Relaxed surfaces of NiTe7Pd10Bi5 (P3m1)

Miller indices refer to the conventional cell with roughly a = 4.2 Å, c = 33.6 Å. A slab's termination, or an adsorbate's site, needn't be the most stable one. Unless it was free, the lattice is the bulk crystal's, which may come from another functional.

A (0001) slab with O2H added as an adsorbate (Bi15HNi3O2Pd30Te21), relaxed in RPBE with the first 60 atoms held:
72
Lattice="0 7.2882 0 -6.3118 3.6441 0 0 0 45.6102" pbc="T T F"
Te -2.104 1.215 5.906
Te -4.208 4.859 5.906
Te 0 4.859 5.906
Pd 0 0 7.103
Pd -2.104 3.644 7.103
Pd -4.208 7.288 7.103
Bi -4.208 2.429 8.603
Bi 0 2.429 8.603
Bi -2.104 6.073 8.603
Pd 0 0 10.157
Pd -2.104 3.644 10.157
Pd -4.208 7.288 10.157
Te -2.104 1.215 11.589
Te -4.208 4.859 11.589
Te 0 4.859 11.589
Pd 0 0 13.006
Pd -2.104 3.644 13.006
Pd -4.208 7.288 13.006
Bi -4.208 2.429 14.466
Bi 0 2.429 14.466
Bi -2.104 6.073 14.466
Pd 0 0 15.927
Pd -2.104 3.644 15.927
Pd -4.208 7.288 15.927
Te -2.104 1.215 17.358
Te -4.208 4.859 17.358
Te 0 4.859 17.358
Pd 0 0 18.778
Pd -2.104 3.644 18.778
Pd -4.208 7.288 18.778
Bi -4.208 2.429 20.239
Bi 0 2.429 20.239
Bi -2.104 6.073 20.239
Pd 0 0 21.702
Pd -2.104 3.644 21.702
Pd -4.208 7.288 21.702
Te -2.104 1.215 23.132
Te -4.208 4.859 23.132
Te 0 4.859 23.132
Pd 0 0 24.555
Pd -2.104 3.644 24.555
Pd -4.208 7.288 24.555
Bi -4.208 2.429 26.011
Bi 0 2.429 26.011
Bi -2.104 6.073 26.011
Pd 0 0 27.477
Pd -2.104 3.644 27.477
Pd -4.208 7.288 27.477
Te -2.104 1.215 28.91
Te -4.208 4.859 28.91
Te 0 4.859 28.91
Pd 0 0 30.327
Pd -2.104 3.644 30.327
Pd -4.208 7.288 30.327
Bi -4.208 2.429 31.78
Bi 0 2.429 31.78
Bi -2.104 6.073 31.78
Pd 0 0 33.269
Pd -2.104 3.644 33.269
Pd -4.208 7.288 33.269
Te -0.004 4.856 34.655
Te -2.072 1.24 34.815
Te -4.264 4.901 34.845
Ni -0.027 7.213 36.024
Ni -2.114 3.735 36.099
Ni -4.239 7.385 36.094
Te -4.253 2.493 37.21
Te -2.1 6.145 37.21
Te -0.035 2.718 37.341
O -0.327 3.747 39.18
O -5.634 6.985 40.161
H -5.052 7.772 40.161

A (0001) slab with O2H added as an adsorbate (Bi15HNi3O2Pd30Te21), relaxed in RPBE with the first 60 atoms held:
72
Lattice="0 7.2882 0 -6.3118 3.6441 0 0 0 45.6102" pbc="T T F"
Te -2.104 1.215 5.906
Te -4.208 4.859 5.906
Te 0 4.859 5.906
Pd 0 0 7.103
Pd -2.104 3.644 7.103
Pd -4.208 7.288 7.103
Bi -4.208 2.429 8.603
Bi 0 2.429 8.603
Bi -2.104 6.073 8.603
Pd 0 0 10.157
Pd -2.104 3.644 10.157
Pd -4.208 7.288 10.157
Te -2.104 1.215 11.589
Te -4.208 4.859 11.589
Te 0 4.859 11.589
Pd 0 0 13.006
Pd -2.104 3.644 13.006
Pd -4.208 7.288 13.006
Bi -4.208 2.429 14.466
Bi 0 2.429 14.466
Bi -2.104 6.073 14.466
Pd 0 0 15.927
Pd -2.104 3.644 15.927
Pd -4.208 7.288 15.927
Te -2.104 1.215 17.358
Te -4.208 4.859 17.358
Te 0 4.859 17.358
Pd 0 0 18.778
Pd -2.104 3.644 18.778
Pd -4.208 7.288 18.778
Bi -4.208 2.429 20.239
Bi 0 2.429 20.239
Bi -2.104 6.073 20.239
Pd 0 0 21.702
Pd -2.104 3.644 21.702
Pd -4.208 7.288 21.702
Te -2.104 1.215 23.132
Te -4.208 4.859 23.132
Te 0 4.859 23.132
Pd 0 0 24.555
Pd -2.104 3.644 24.555
Pd -4.208 7.288 24.555
Bi -4.208 2.429 26.011
Bi 0 2.429 26.011
Bi -2.104 6.073 26.011
Pd 0 0 27.477
Pd -2.104 3.644 27.477
Pd -4.208 7.288 27.477
Te -2.104 1.215 28.91
Te -4.208 4.859 28.91
Te 0 4.859 28.91
Pd 0 0 30.327
Pd -2.104 3.644 30.327
Pd -4.208 7.288 30.327
Bi -4.208 2.429 31.78
Bi 0 2.429 31.78
Bi -2.104 6.073 31.78
Pd 0 0 33.269
Pd -2.104 3.644 33.269
Pd -4.208 7.288 33.269
Te -2.091 1.222 34.733
Te -4.221 4.864 34.731
Te -0.001 4.833 34.76
Ni -2.137 3.631 36.088
Ni -4.179 7.276 36.085
Ni -0.002 7.256 36.098
Te -0.002 2.381 37.224
Te -2.112 6.053 37.205
Te -4.206 9.693 37.205
O -6.296 5.668 39.327
O -6.252 6.929 40.068
H -0.865 3.341 40.381
